Relaxed crystal structures

La4NiRh3 (Pmm2), relaxed in r2SCAN:
{"group": "Pmm2", "cell": {"a": 3.978, "b": 4.155, "c": 11.353}, "sites": [["La", "1a", 0, 0, 0], ["La", "1b", 0, 0.5, 0.2723], ["La", "1c", 0.5, 0, 0.4986], ["La", "1d", 0.5, 0.5, 0.7731], ["Ni", "1a", 0, 0, 0.7118], ["Rh", "1b", 0, 0.5, 0.5596], ["Rh", "1c", 0.5, 0, 0.2283], ["Rh", "1d", 0.5, 0.5, 0.0408]]}

La3Ni2Cu3 (Cmcm), relaxed in r2SCAN:
{"group": "Cmcm", "cell": {"a": 4.041, "b": 10.656, "c": 15.728}, "sites": [["La", "4c", 0, 0.0971, 0.25], ["La", "8f", 0, 0.3669, 0.0894], ["Ni", "8f", 0, 0.3289, 0.6184], ["Cu", "4c", 0, 0.8026, 0.25], ["Cu", "8f", 0, 0.084, 0.0539]]}

La3Ni2In3 (C2/m), relaxed in r2SCAN:
{"group": "C2/m", "cell": {"a": 17.161, "b": 4.58, "c": 5.173, "beta": 100.49}, "sites": [["La", "2a", 0, 0, 0], ["La", "4i", 0.1645, 0, 0.5878], ["Ni", "4i", 0.2195, 0, 0.0979], ["In", "2d", 0, 0.5, 0.5], ["In", "4i", 0.3579, 0, 0.9293]]}

CaLaNi (Cmcm), relaxed in r2SCAN:
{"group": "Cmcm", "cell": {"a": 3.889, "b": 22.058, "c": 4.125}, "sites": [["Ca", "4c", 0, 0.189, 0.25], ["La", "4c", 0, 0.4321, 0.25], ["Ni", "4c", 0, 0.0378, 0.25]]}

La2NiCu3 (Pmm2), relaxed in r2SCAN:
{"group": "Pmm2", "cell": {"a": 3.9, "b": 4.259, "c": 7.308}, "sites": [["La", "1a", 0, 0, 0], ["La", "1b", 0, 0.5, 0.4813], ["Ni", "1c", 0.5, 0, 0.3195], ["Cu", "1c", 0.5, 0, 0.6529], ["Cu", "1d", 0.5, 0.5, 0.158], ["Cu", "1d", 0.5, 0.5, 0.8221]]}

La2NiCu3 (Imm2), relaxed in r2SCAN:
{"group": "Imm2", "cell": {"a": 4.163, "b": 7.828, "c": 7.452}, "sites": [["La", "4d", 0, 0.2533, 0], ["Ni", "2a", 0, 0, 0.3389], ["Cu", "2a", 0, 0, 0.6649], ["Cu", "2b", 0, 0.5, 0.3389], ["Cu", "2b", 0, 0.5, 0.6699]]}

La3Ni2In3 (P-62m), relaxed in r2SCAN:
{"group": "P-62m", "cell": {"a": 7.733, "c": 3.873}, "sites": [["La", "3g", 0.5789, 0, 0.5], ["In", "3f", 0.2322, 0, 0], ["Ni", "2c", "1/3", "2/3", 0]]}

CaLaNi (Pnma), relaxed in r2SCAN:
{"group": "Pnma", "cell": {"a": 6.115, "b": 3.955, "c": 14.7}, "sites": [["La", "4c", 0.6723, 0.25, 0.9149], ["Ca", "4c", 0.8367, 0.25, 0.1621], ["Ni", "4c", 0.1258, 0.25, 0.9912]]}

La3Ni2Cu3 (P-62m), relaxed in r2SCAN:
{"group": "P-62m", "cell": {"a": 7.192, "c": 3.893}, "sites": [["La", "3g", 0.6541, 0, 0.5], ["Cu", "3f", 0.3231, 0, 0], ["Ni", "2c", "1/3", "2/3", 0]]}
